Relaxed point defects in CaTi2O5 (Pmmn)

Each is one defect in a periodic cell, named by the atoms that it adds and removes. Nearby atoms may have rearranged, and its site needn't be the most stable one. Unless it was free, the lattice is the bulk crystal's, which may come from another functional.

Na in place of one Ca atom (Ca11NaO60Ti24, charge +1), loosely relaxed in r2SCAN:
96
Lattice="0 0 9.8044 10.8216 0 0 0 11.5994 0" pbc="T T T"
O 0.93 7.238 0.239
O 4.496 7.24 0.229
O 8.111 7.276 0.219
O 8.111 10.124 0.22
O 0.931 10.163 0.241
O 4.495 10.16 0.231
Ca 8.155 2.899 0.693
Na 0.743 2.902 0.806
Ca 4.667 2.9 0.826
Ti 0.91 6.928 1.939
Ti 4.521 6.93 1.928
Ti 8.124 6.939 1.908
Ti 0.911 10.47 1.941
Ti 4.521 10.468 1.93
Ti 8.125 10.459 1.91
O 4.531 0.886 2.293
O 8.12 0.852 2.3
O 2.768 2.899 2.335
O 6.377 2.899 2.34
O 9.864 2.899 2.341
O 4.531 4.913 2.292
O 8.12 4.947 2.298
O 0.914 0.861 2.361
O 0.914 4.937 2.356
O 2.726 6.67 2.602
O 6.32 6.691 2.616
O 9.925 6.693 2.594
O 0.926 8.698 2.633
O 4.516 8.698 2.62
O 8.12 8.698 2.626
O 2.727 10.728 2.604
O 6.321 10.707 2.618
O 9.925 10.704 2.596
Ti 2.71 1.138 3.01
Ti 6.341 1.105 3.004
Ti 9.921 1.129 2.988
Ti 2.71 4.661 3.008
Ti 6.341 4.694 3.002
Ti 9.922 4.67 2.985
Ca 2.716 8.698 4.22
Ca 6.325 8.698 4.213
Ca 9.919 8.699 4.211
O 2.716 1.424 4.709
O 6.332 1.442 4.694
O 9.904 1.445 4.684
O 2.715 4.377 4.708
O 6.332 4.359 4.692
O 9.906 4.356 4.682
O 8.116 7.271 5.143
O 8.116 10.129 5.141
O 0.917 7.274 5.158
O 4.499 7.274 5.154
O 0.917 10.125 5.156
O 4.5 10.125 5.151
Ca 0.816 2.901 5.477
Ca 4.579 2.901 5.47
Ca 8.123 2.901 5.564
Ti 0.901 6.94 6.839
Ti 4.503 6.94 6.836
Ti 8.113 6.938 6.826
Ti 0.901 10.461 6.837
Ti 4.504 10.461 6.832
Ti 8.113 10.464 6.823
O 2.702 2.901 6.923
O 0.918 0.912 7.179
O 4.487 0.913 7.16
O 8.103 0.876 7.204
O 6.305 2.902 7.165
O 9.913 2.901 7.173
O 0.918 4.89 7.181
O 4.486 4.889 7.164
O 8.104 4.927 7.207
O 2.704 6.575 7.545
O 6.29 6.672 7.5
O 9.93 6.674 7.494
O 0.963 8.701 7.549
O 4.439 8.701 7.542
O 8.109 8.701 7.534
O 6.29 10.729 7.498
O 9.931 10.727 7.492
O 2.704 10.826 7.542
Ti 2.695 1.211 7.687
Ti 2.695 4.589 7.69
Ti 6.314 1.145 7.875
Ti 9.892 1.145 7.892
Ti 6.314 4.657 7.877
Ti 9.892 4.656 7.894
Ca 6.31 8.701 9.135
Ca 9.92 8.701 9.14
Ca 2.704 8.7 9.198
O 2.72 2.141 9.389
O 2.711 3.655 9.39
O 9.821 1.423 9.569
O 6.293 1.47 9.563
O 6.292 4.332 9.566
O 9.823 4.375 9.571

Na in place of one Ca atom (Ca11NaO60Ti24, atomic moments summing to 0.8 μB), relaxed in r2SCAN:
96
Lattice="0 0 9.8044 10.8216 0 0 0 11.5994 0" pbc="T T T"
O 0.918 7.253 0.236
O 4.5 7.255 0.227
O 8.108 7.277 0.222
O 0.919 10.147 0.237
O 4.5 10.145 0.228
O 8.108 10.123 0.222
Na 0.841 2.897 0.726
Ca 8.144 2.9 0.681
Ca 4.584 2.9 0.758
Ti 0.906 6.931 1.933
Ti 4.515 6.932 1.923
Ti 8.12 6.936 1.911
Ti 0.906 10.468 1.934
Ti 4.515 10.468 1.924
Ti 8.12 10.463 1.911
O 4.522 0.873 2.293
O 8.116 0.86 2.3
O 2.763 2.9 2.333
O 6.345 2.9 2.305
O 9.881 2.899 2.311
O 4.522 4.927 2.295
O 8.116 4.94 2.299
O 0.911 0.851 2.353
O 0.911 4.949 2.351
O 2.719 6.684 2.597
O 6.317 6.689 2.608
O 9.919 6.692 2.592
O 0.911 8.699 2.638
O 4.517 8.7 2.622
O 8.116 8.7 2.623
O 2.719 10.715 2.6
O 6.317 10.71 2.609
O 9.919 10.708 2.592
Ti 2.704 1.143 2.995
Ti 6.326 1.12 2.986
Ti 9.926 1.14 2.974
Ti 2.704 4.658 2.994
Ti 6.327 4.68 2.985
Ti 9.927 4.659 2.973
Ca 2.711 8.699 4.217
Ca 6.319 8.7 4.208
Ca 9.918 8.699 4.212
O 2.707 1.443 4.691
O 6.32 1.456 4.674
O 9.915 1.458 4.671
O 6.321 4.345 4.674
O 9.916 4.343 4.67
O 2.705 4.358 4.69
O 4.505 7.272 5.137
O 8.115 7.272 5.131
O 4.504 10.129 5.137
O 8.115 10.128 5.13
O 0.908 7.267 5.152
O 0.909 10.131 5.151
Ca 0.855 2.901 5.531
Ca 4.54 2.901 5.514
Ca 8.124 2.901 5.566
Ti 0.901 6.929 6.837
Ti 4.506 6.932 6.821
Ti 8.113 6.936 6.817
Ti 0.901 10.47 6.835
Ti 4.506 10.467 6.822
Ti 8.113 10.464 6.816
O 2.703 2.9 7.034
O 0.907 0.894 7.218
O 4.504 0.897 7.169
O 8.106 0.869 7.181
O 6.314 2.9 7.164
O 9.905 2.9 7.179
O 0.907 4.906 7.223
O 4.505 4.903 7.166
O 8.106 4.931 7.181
O 2.709 6.611 7.521
O 6.299 6.682 7.498
O 9.921 6.684 7.495
O 0.948 8.7 7.54
O 4.458 8.7 7.528
O 8.108 8.7 7.527
O 6.299 10.718 7.497
O 9.922 10.715 7.495
O 2.709 10.788 7.521
Ti 2.708 1.184 7.797
Ti 2.711 4.617 7.798
Ti 6.314 1.139 7.872
Ti 9.896 1.139 7.895
Ti 6.315 4.661 7.871
Ti 9.896 4.661 7.897
Ca 6.308 8.7 9.122
Ca 9.919 8.701 9.127
Ca 2.705 8.7 9.167
O 2.782 1.688 9.519
O 2.791 4.119 9.521
O 9.807 1.418 9.572
O 6.309 1.466 9.559
O 6.31 4.334 9.559
O 9.806 4.381 9.573

Na in place of one Ca atom (Ca23NaO120Ti48, charge -1), relaxed in r2SCAN:
192
Lattice="-10.8216 0 -9.8044 -10.8216 0 9.8044 0 11.5994 -9.8044" pbc="T T T"
Ti -9.92 10.468 -17.677
O -11.731 10.706 -17.008
Ca -11.724 8.698 -15.385
O -9.92 7.256 -14.463
O -13.528 10.126 -14.468
O -9.92 10.117 -14.463
Ti -13.529 6.931 -12.787
Ti -9.92 6.918 -12.774
Ti -17.132 10.467 -12.788
Ti -13.527 10.461 -12.78
Ti -9.919 10.454 -12.776
Ti -6.312 10.461 -12.78
O -9.919 4.923 -12.356
O -11.731 6.685 -12.102
O -8.108 6.684 -12.102
O -13.529 8.698 -12.074
O -9.919 8.691 -12.069
O -6.31 8.698 -12.075
O -15.327 10.716 -12.097
O -11.723 10.716 -12.096
O -8.116 10.716 -12.096
O -4.512 10.717 -12.097
Ti -11.743 4.666 -11.697
Ca -15.33 8.699 -10.482
Ca -11.724 8.688 -10.48
Ca -8.115 8.688 -10.48
Ca -4.509 8.7 -10.482
O -11.847 1.413 -10.02
O -11.841 4.385 -10.019
O -7.997 4.386 -10.019
O -17.138 7.267 -9.567
O -13.537 7.278 -9.568
O -9.92 7.268 -9.564
O -6.302 7.278 -9.568
O -17.123 10.121 -9.569
O -13.523 10.132 -9.567
O -9.919 10.128 -9.566
O -6.316 10.131 -9.567
O -2.716 10.121 -9.569
Ca -13.507 2.899 -9.116
Na -9.918 2.916 -9.118
Ti -17.136 6.934 -7.878
Ti -13.528 6.933 -7.881
Ti -9.92 6.93 -7.873
Ti -6.312 6.933 -7.881
Ti -2.704 6.935 -7.878
Ti -17.133 10.466 -7.882
Ti -13.525 10.464 -7.878
Ti -9.919 10.462 -7.878
Ti -6.314 10.464 -7.878
Ti -2.707 10.466 -7.881
O -13.537 0.866 -7.494
O -15.336 2.899 -7.525
O -11.761 2.9 -7.492
O -8.08 2.9 -7.493
O -17.137 4.921 -7.503
O -13.536 4.933 -7.494
O -6.304 4.933 -7.494
O -9.92 0.844 -7.446
O -9.92 4.954 -7.45
O -18.939 6.677 -7.193
O -15.335 6.683 -7.194
O -11.731 6.693 -7.203
O -8.109 6.693 -7.203
O -4.505 6.683 -7.195
O -20.741 8.695 -7.165
O -17.132 8.697 -7.172
O -13.529 8.702 -7.171
O -9.92 8.703 -7.165
O -6.311 8.702 -7.172
O -2.708 8.697 -7.171
O -18.93 10.706 -7.203
O -15.326 10.716 -7.195
O -11.722 10.722 -7.193
O -8.118 10.722 -7.193
O -4.514 10.716 -7.194
Ti -11.718 1.145 -6.822
Ti -8.123 1.145 -6.823
Ti -15.329 4.665 -6.82
Ti -11.717 4.655 -6.823
Ti -8.122 4.655 -6.823
Ti -4.51 4.666 -6.82
Ca -18.937 8.698 -5.581
Ca -15.33 8.699 -5.583
Ca -11.723 8.701 -5.58
Ca -8.116 8.701 -5.58
Ca -4.509 8.699 -5.583
O -15.329 1.47 -5.131
O -11.723 1.463 -5.124
O -8.116 1.463 -5.125
O -4.512 1.47 -5.131
O -18.943 4.328 -5.131
O -15.328 4.33 -5.132
O -11.722 4.337 -5.125
O -8.117 4.337 -5.125
O -4.511 4.33 -5.132
O -17.132 7.27 -4.671
O -13.528 7.273 -4.664
O -9.92 7.282 -4.658
O -6.312 7.273 -4.664
O -2.708 7.27 -4.67
O -17.133 10.126 -4.664
O -13.529 10.129 -4.671
O -9.919 10.143 -4.658
O -6.31 10.128 -4.671
Ca -17.134 2.9 -4.209
Ca -13.516 2.9 -4.229
Ca -9.92 2.9 -4.234
Ca -6.324 2.9 -4.229
Ca -2.705 2.9 -4.21
Ti -17.132 6.931 -2.983
Ti -13.527 6.938 -2.975
Ti -9.92 6.945 -2.971
Ti -6.313 6.938 -2.976
Ti -13.528 10.468 -2.984
Ti -9.919 10.482 -2.969
O -17.12 0.875 -2.624
O -13.522 0.874 -2.605
O -9.92 0.871 -2.6
O -6.317 0.874 -2.605
O -2.719 0.875 -2.624
O -18.922 2.9 -2.608
O -15.32 2.9 -2.627
O -11.719 2.9 -2.623
O -8.121 2.9 -2.623
O -4.519 2.9 -2.628
O -0.918 2.9 -2.608
O -17.12 4.925 -2.623
O -13.522 4.926 -2.605
O -9.92 4.929 -2.6
O -6.317 4.925 -2.605
O -2.719 4.925 -2.623
O -15.327 6.683 -2.293
O -11.723 6.683 -2.291
O -8.116 6.683 -2.291
O -4.512 6.682 -2.293
O -13.529 8.702 -2.27
O -9.919 8.708 -2.264
O -6.31 8.701 -2.271
O -11.731 10.714 -2.298
O -8.108 10.714 -2.298
Ti -18.917 1.134 -1.892
Ti -15.328 1.135 -1.922
Ti -11.722 1.134 -1.921
Ti -8.118 1.134 -1.921
Ti -4.512 1.135 -1.922
Ti -18.917 4.666 -1.893
Ti -15.327 4.665 -1.921
Ti -11.722 4.666 -1.921
Ti -8.117 4.665 -1.921
Ti -4.512 4.665 -1.921
Ca -11.724 8.712 -0.675
Ca -8.115 8.712 -0.675
O -18.815 1.413 -0.215
O -15.318 1.467 -0.234
O -11.722 1.469 -0.233
O -8.118 1.468 -0.232
O -4.522 1.467 -0.234
O -15.318 4.333 -0.234
O -11.721 4.331 -0.232
O -8.118 4.331 -0.232
O -4.522 4.332 -0.234
O -13.523 7.267 0.238
O -9.92 7.271 0.239
O -9.92 10.131 0.241
Ca -17.154 2.9 0.689
Ca -13.531 2.9 0.683
Ca -9.92 2.9 0.683
Ca -6.309 2.899 0.683
Ti -9.92 6.936 1.926
O -17.125 0.867 2.311
O -13.524 0.878 2.302
O -9.92 0.879 2.299
O -6.316 0.878 2.302
O -15.325 2.9 2.28
O -11.723 2.9 2.275
O -8.117 2.899 2.274
O -13.523 4.922 2.302
O -9.92 4.921 2.298
O -11.722 6.677 2.611
Ti -15.332 1.134 2.985
Ti -11.722 1.136 2.987
Ti -8.118 1.136 2.987
Ti -4.508 1.134 2.985
Ti -11.722 4.663 2.987
Ti -8.117 4.663 2.987
O -11.718 1.472 4.674
O -8.122 1.471 4.674
O -11.717 4.328 4.674
Ca -9.92 2.9 5.633
O -9.92 0.877 7.254
Ti -11.744 1.134 7.912

Ni in place of one Ti atom (Ca12NiO60Ti23, charge -2, atomic moments summing to 1.9 μB), loosely relaxed in r2SCAN:
96
Lattice="0 0 9.8044 10.8216 0 0 0 11.5994 0" pbc="T T T"
O 0.905 7.283 0.025
O 4.527 7.246 0.244
O 8.098 7.247 0.244
O 4.535 10.133 0.239
O 8.092 10.133 0.239
O 0.902 10.189 0.206
Ca 0.903 2.928 0.725
Ca 4.512 2.9 0.697
Ca 8.114 2.899 0.696
Ni 0.898 6.92 1.883
Ti 4.504 6.916 1.942
Ti 8.123 6.917 1.942
Ti 0.903 10.449 1.914
Ti 4.514 10.466 1.925
Ti 8.114 10.467 1.925
O 0.903 0.914 2.339
O 4.524 0.888 2.292
O 8.103 0.888 2.291
O 2.746 2.898 2.271
O 6.314 2.893 2.276
O 9.881 2.898 2.271
O 0.903 4.824 2.3
O 4.528 4.895 2.275
O 8.1 4.896 2.276
O 2.764 6.668 2.641
O 9.866 6.669 2.636
O 4.535 8.709 2.63
O 8.093 8.709 2.63
O 0.903 8.764 2.605
O 6.314 10.734 2.634
O 2.725 10.751 2.589
O 9.903 10.752 2.59
O 6.313 6.667 2.66
Ti 6.313 1.135 2.986
Ti 2.711 1.152 2.979
Ti 9.916 1.151 2.979
Ti 2.686 4.712 2.97
Ti 6.314 4.669 2.981
Ti 9.941 4.71 2.97
Ca 2.665 8.645 4.155
Ca 9.962 8.649 4.156
Ca 6.314 8.705 4.222
O 2.721 1.484 4.674
O 6.314 1.474 4.678
O 9.907 1.484 4.674
O 2.701 4.348 4.664
O 6.313 4.326 4.674
O 9.927 4.347 4.663
O 4.532 7.272 5.141
O 8.096 7.271 5.14
O 0.903 10.139 5.125
O 0.903 7.266 5.183
O 4.507 10.122 5.152
O 8.121 10.122 5.153
Ca 0.903 2.93 5.564
Ca 4.504 2.915 5.57
Ca 8.123 2.915 5.57
Ti 4.516 6.94 6.827
Ti 8.111 6.94 6.827
Ti 4.501 10.448 6.84
Ti 8.127 10.448 6.841
Ti 0.903 10.472 6.813
Ti 0.903 6.944 6.877
O 0.903 0.902 7.194
O 4.512 0.88 7.202
O 8.115 0.88 7.203
O 2.714 2.906 7.165
O 6.313 2.895 7.168
O 9.913 2.906 7.165
O 0.903 4.907 7.22
O 4.517 4.912 7.194
O 8.111 4.912 7.193
O 2.725 6.659 7.476
O 6.314 6.667 7.522
O 9.902 6.659 7.476
O 0.903 8.724 7.498
O 4.513 8.69 7.544
O 8.115 8.69 7.544
O 2.704 10.747 7.484
O 6.313 10.722 7.51
O 9.924 10.746 7.484
Ti 2.705 1.14 7.876
Ti 6.313 1.128 7.876
Ti 9.922 1.14 7.876
Ti 2.709 4.667 7.888
Ti 6.314 4.658 7.878
Ti 9.918 4.668 7.887
Ca 2.61 8.579 9.222
Ca 10.019 8.579 9.222
Ca 6.314 8.68 9.154
O 2.707 1.472 9.564
O 6.313 1.466 9.564
O 9.921 1.472 9.564
O 2.739 4.305 9.566
O 6.314 4.317 9.564
O 9.889 4.306 9.566

Ni in place of one Ti atom (Ca12NiO60Ti23, atomic moments summing to 1.8 μB), loosely relaxed in r2SCAN:
96
Lattice="0 0 9.8044 10.8216 0 0 0 11.5994 0" pbc="T T T"
O 4.522 7.269 0.228
O 8.105 7.269 0.227
O 4.509 10.139 0.227
O 8.119 10.139 0.227
O 0.903 10.005 0.264
O 0.904 7.355 0.385
Ca 0.903 2.898 0.643
Ca 4.505 2.908 0.678
Ca 8.122 2.908 0.678
Ti 4.505 6.947 1.919
Ti 8.122 6.947 1.919
Ti 0.903 10.399 1.948
Ti 4.509 10.479 1.914
Ti 8.119 10.479 1.914
Ni 0.903 6.889 2.192
O 0.903 0.853 2.275
O 4.5 0.904 2.283
O 8.127 0.904 2.283
O 2.658 2.928 2.266
O 6.314 2.919 2.264
O 9.969 2.928 2.266
O 4.508 4.928 2.302
O 8.12 4.928 2.303
O 0.903 5.016 2.275
O 2.72 6.707 2.615
O 6.313 6.681 2.609
O 9.907 6.706 2.614
O 4.533 8.716 2.618
O 8.094 8.716 2.618
O 2.709 10.72 2.604
O 9.919 10.72 2.604
O 6.314 10.751 2.589
O 0.903 8.675 2.686
Ti 2.692 1.143 2.958
Ti 9.935 1.143 2.957
Ti 6.313 1.152 2.963
Ti 2.71 4.695 2.974
Ti 6.314 4.681 2.985
Ti 9.917 4.695 2.974
Ca 2.718 8.684 4.219
Ca 6.314 8.703 4.219
Ca 9.91 8.684 4.218
O 2.698 1.476 4.646
O 9.929 1.476 4.646
O 6.314 1.474 4.652
O 2.705 4.346 4.662
O 6.313 4.336 4.671
O 9.922 4.347 4.662
O 0.903 7.257 5.141
O 4.509 7.261 5.133
O 8.118 7.261 5.133
O 0.903 10.113 5.144
O 4.515 10.126 5.138
O 8.113 10.126 5.138
Ca 0.903 2.898 5.561
Ca 4.508 2.893 5.568
Ca 8.118 2.893 5.569
Ti 0.903 6.922 6.823
Ti 4.511 6.924 6.82
Ti 8.116 6.924 6.82
Ti 0.903 10.442 6.832
Ti 4.511 10.456 6.826
Ti 8.117 10.456 6.826
O 0.902 0.86 7.201
O 4.51 0.869 7.198
O 8.117 0.869 7.198
O 2.703 2.885 7.162
O 6.313 2.887 7.166
O 9.924 2.885 7.162
O 0.903 4.911 7.195
O 4.51 4.909 7.185
O 8.117 4.909 7.185
O 2.706 6.666 7.516
O 6.313 6.665 7.494
O 9.921 6.666 7.516
O 4.515 8.687 7.525
O 8.113 8.687 7.526
O 2.707 10.71 7.508
O 6.314 10.712 7.511
O 9.921 10.71 7.508
O 0.903 8.677 7.554
Ti 2.706 1.121 7.876
Ti 6.313 1.126 7.883
Ti 9.921 1.121 7.877
Ti 2.71 4.651 7.864
Ti 6.314 4.654 7.868
Ti 9.917 4.651 7.864
Ca 2.733 8.673 9.138
Ca 6.314 8.7 9.125
Ca 9.896 8.673 9.139
O 2.704 1.464 9.564
O 6.313 1.469 9.57
O 9.923 1.464 9.564
O 2.707 4.327 9.553
O 6.314 4.327 9.557
O 9.92 4.327 9.554

Ni in place of one Ti atom (Ca12NiO60Ti23, charge +2), loosely relaxed in r2SCAN:
96
Lattice="0 0 9.8044 10.8216 0 0 0 11.5994 0" pbc="T T T"
O 0.901 10.124 0.093
O 4.5 10.135 0.158
O 8.126 10.135 0.159
O 4.403 7.26 0.275
O 8.221 7.261 0.275
Ca 0.902 2.942 0.596
Ca 4.496 2.976 0.657
Ca 8.13 2.975 0.657
O 0.903 7.676 1.253
Ti 0.901 10.644 1.737
Ti 4.505 10.509 1.837
Ti 8.12 10.509 1.837
Ti 4.473 6.969 1.967
Ti 8.151 6.969 1.967
O 0.901 0.942 2.125
O 4.487 0.916 2.253
O 8.138 0.916 2.252
O 2.644 2.98 2.281
O 6.313 2.952 2.261
O 9.981 2.98 2.281
O 4.501 4.965 2.333
O 8.123 4.965 2.333
O 0.903 8.628 2.355
O 6.313 6.73 2.549
O 2.653 10.734 2.511
O 9.972 10.734 2.512
O 6.313 10.769 2.486
O 4.5 8.768 2.596
O 8.125 8.769 2.596
O 0.901 5.035 2.651
Ti 2.701 1.178 2.905
Ti 6.313 1.172 2.913
Ti 9.923 1.178 2.905
O 2.739 6.703 2.923
O 9.884 6.704 2.922
Ni 0.901 6.836 2.896
Ti 6.312 4.698 3.006
Ti 2.775 4.671 3.127
Ti 9.849 4.672 3.128
Ca 2.847 8.817 4.247
Ca 6.313 8.761 4.192
Ca 9.778 8.817 4.247
O 2.681 1.42 4.601
O 6.313 1.442 4.609
O 9.944 1.42 4.601
O 6.312 4.321 4.681
O 2.815 4.265 4.793
O 9.809 4.265 4.793
O 0.901 7.14 4.834
O 4.567 7.294 5.092
O 8.058 7.294 5.092
O 0.901 10.009 5.106
O 4.551 10.161 5.145
O 8.075 10.161 5.146
Ca 0.901 2.783 5.567
Ca 4.537 2.795 5.6
Ca 8.088 2.795 5.6
Ti 0.901 6.842 6.626
Ti 4.527 6.896 6.764
Ti 8.098 6.896 6.765
Ti 0.902 10.378 6.803
Ti 4.531 10.441 6.846
Ti 8.095 10.441 6.847
O 0.901 4.901 7.056
O 0.901 0.781 7.189
O 2.681 2.817 7.176
O 6.313 2.839 7.204
O 9.944 2.817 7.176
O 4.515 4.887 7.176
O 8.11 4.887 7.175
O 4.505 0.827 7.255
O 8.119 0.827 7.255
O 2.674 6.639 7.359
O 9.95 6.639 7.359
O 6.312 6.643 7.493
O 0.901 8.561 7.465
O 4.517 8.647 7.511
O 8.108 8.647 7.511
O 2.7 10.638 7.489
O 9.925 10.639 7.49
O 6.313 10.68 7.557
Ti 2.705 4.613 7.778
Ti 9.92 4.613 7.779
Ti 2.692 1.071 7.911
Ti 9.932 1.071 7.911
Ti 6.312 4.632 7.862
Ti 6.312 1.096 7.957
Ca 6.313 8.631 9.113
Ca 2.769 8.715 9.066
Ca 9.856 8.714 9.067
O 2.663 4.356 9.48
O 9.963 4.356 9.48
O 2.685 1.445 9.594
O 9.94 1.445 9.594
O 6.313 1.467 9.634
O 6.313 4.343 9.557

Ni in place of one Ti atom (Ca12NiO60Ti23, charge +4), loosely relaxed in r2SCAN:
96
Lattice="0 0 9.8044 10.8216 0 0 0 11.5994 0" pbc="T T T"
O 4.448 10.069 0.131
O 8.155 10.105 0.107
O 4.59 7.204 0.232
O 8.135 7.234 0.288
Ca 0.931 2.941 0.483
O 0.885 9.261 0.517
Ca 4.515 2.999 0.616
Ca 8.108 3.068 0.632
O 0.779 7.82 0.84
Ti 4.493 10.505 1.786
Ti 8.108 10.563 1.759
Ti 4.61 6.994 1.926
Ti 8.143 7.056 1.991
Ti 0.866 10.509 2.017
O 1.559 5.694 2.101
O 0.913 0.867 2.19
O 4.48 0.929 2.202
O 8.131 1.017 2.192
O 2.596 3.017 2.284
O 6.284 3.024 2.282
O 10.223 3.157 2.296
O 4.514 5.029 2.441
O 8.137 4.985 2.448
O 6.3 10.768 2.42
O 2.573 6.693 2.486
O 9.91 10.846 2.513
O 6.347 6.764 2.599
O 4.387 8.736 2.582
O 8.163 8.836 2.586
O 2.673 10.756 2.56
O 9.946 6.72 2.749
Ni 0.808 7.303 2.677
Ti 9.924 1.281 2.832
Ti 2.714 1.165 2.894
Ti 6.304 1.202 2.863
Ti 6.326 4.706 3.11
O 0.812 9.002 3.098
Ti 2.859 4.584 3.167
Ti 9.827 4.754 3.163
Ca 6.29 8.844 4.202
Ca 2.806 9.012 4.388
Ca 9.72 8.982 4.385
O 9.905 1.483 4.527
O 2.712 1.413 4.585
O 6.308 1.433 4.56
O 0.961 7.084 4.693
O 2.73 4.232 4.828
O 6.303 4.299 4.769
O 9.844 4.327 4.812
O 4.463 7.264 4.95
O 8.053 7.291 4.964
O 0.871 10.234 5.237
O 4.572 10.221 5.218
O 8.015 10.238 5.238
Ca 0.893 2.684 5.609
Ca 4.537 2.689 5.649
Ca 8.085 2.725 5.629
Ti 0.902 6.795 6.503
Ti 4.511 6.836 6.626
Ti 8.082 6.838 6.631
Ti 0.888 10.376 6.938
Ti 4.531 10.411 6.935
O 0.901 4.872 7.02
Ti 8.078 10.419 6.951
O 4.506 4.84 7.097
O 8.108 4.846 7.122
O 2.673 2.757 7.204
O 6.309 2.785 7.225
O 9.939 2.767 7.205
O 9.945 6.604 7.233
O 0.89 0.758 7.349
O 4.506 0.794 7.326
O 8.114 0.8 7.339
O 2.673 6.597 7.269
O 6.301 6.592 7.334
O 0.902 8.49 7.417
O 4.525 8.567 7.434
O 8.091 8.566 7.437
O 2.694 10.59 7.625
O 9.918 10.6 7.642
Ti 2.711 4.579 7.729
Ti 9.916 4.594 7.733
O 6.304 10.644 7.656
Ti 6.305 4.606 7.804
Ti 2.706 1.035 7.994
Ti 6.311 1.073 8.033
Ti 9.907 1.051 8.016
Ca 2.823 8.457 8.983
Ca 9.799 8.473 8.972
Ca 6.327 8.553 9.044
O 2.7 4.36 9.439
O 9.968 4.396 9.446
O 6.305 4.373 9.511
O 2.697 1.419 9.677
O 6.314 1.487 9.703
O 9.931 1.455 9.701

Ni in place of one Ti atom (Ca12NiO60Ti23, charge -4, atomic moments summing to 1.9 μB), loosely relaxed in r2SCAN:
96
Lattice="0 0 9.8044 10.8216 0 0 0 11.5994 0" pbc="T T T"
O 4.477 7.266 0.242
O 8.035 7.258 0.199
O 4.525 10.123 0.295
O 8.098 10.136 0.278
O 0.935 10.162 0.268
Ca 0.924 2.864 0.75
Ca 4.526 2.859 0.692
Ca 8.127 2.856 0.681
Ni 0.36 7.26 1.326
Ti 4.505 6.867 1.934
Ti 8.175 6.896 1.891
Ti 0.907 10.376 1.992
Ti 4.51 10.41 1.996
Ti 8.131 10.416 1.982
O 4.563 4.845 2.212
O 8.125 4.876 2.223
O 4.54 0.821 2.349
O 8.108 0.825 2.336
O 2.824 2.827 2.283
O 6.342 2.835 2.273
O 9.835 2.832 2.275
O 0.911 0.887 2.378
O 0.927 4.607 2.382
O 6.343 6.641 2.614
O 0.882 8.663 2.606
O 2.722 10.704 2.636
O 9.914 10.72 2.627
O 2.834 6.591 2.727
O 9.908 6.607 2.666
O 4.535 8.65 2.66
O 8.124 8.652 2.653
O 6.326 10.676 2.668
Ti 6.34 4.643 2.919
Ti 2.721 1.125 3.022
Ti 6.325 1.095 3.019
Ti 9.923 1.124 3.019
Ti 2.691 4.705 2.966
Ti 9.98 4.68 2.958
Ca 2.615 8.453 4.182
Ca 10.005 8.505 4.218
Ca 6.324 8.647 4.226
O 6.326 4.325 4.621
O 2.719 1.477 4.717
O 6.324 1.474 4.703
O 9.919 1.48 4.712
O 2.737 4.337 4.669
O 9.91 4.339 4.661
O 0.895 10.133 5.021
O 4.549 10.127 5.106
O 8.101 10.129 5.097
O 4.561 7.268 5.18
O 8.09 7.262 5.169
O 0.895 7.274 5.417
Ca 0.911 3.007 5.591
Ca 4.506 2.965 5.587
Ca 8.126 2.964 5.59
Ti 0.906 10.551 6.702
Ti 4.51 10.494 6.787
Ti 8.111 10.5 6.78
Ti 4.534 6.959 6.878
Ti 8.092 6.956 6.87
O 8.112 0.929 7.147
O 0.905 0.967 7.139
O 4.523 0.929 7.15
O 6.313 2.936 7.166
O 2.723 2.957 7.17
O 9.905 2.958 7.171
O 4.528 4.93 7.207
O 8.095 4.929 7.199
Ti 0.899 7.002 7.164
O 0.901 4.93 7.308
O 2.711 10.794 7.41
O 9.917 10.782 7.423
O 4.515 8.753 7.546
O 8.09 8.756 7.523
O 0.919 8.893 7.489
O 6.312 10.756 7.494
O 2.782 6.708 7.562
O 6.31 6.712 7.608
O 9.837 6.712 7.55
Ti 2.714 1.176 7.828
Ti 6.319 1.158 7.839
Ti 9.926 1.176 7.827
Ti 2.715 4.707 7.939
Ti 6.312 4.687 7.914
Ti 9.907 4.711 7.937
Ca 6.301 8.722 9.146
Ca 9.944 8.773 9.098
Ca 2.658 8.689 9.167
O 0.883 7.215 9.38
O 2.715 1.462 9.533
O 6.322 1.463 9.542
O 9.931 1.461 9.532
O 2.755 4.286 9.613
O 6.322 4.3 9.599
O 9.876 4.299 9.615
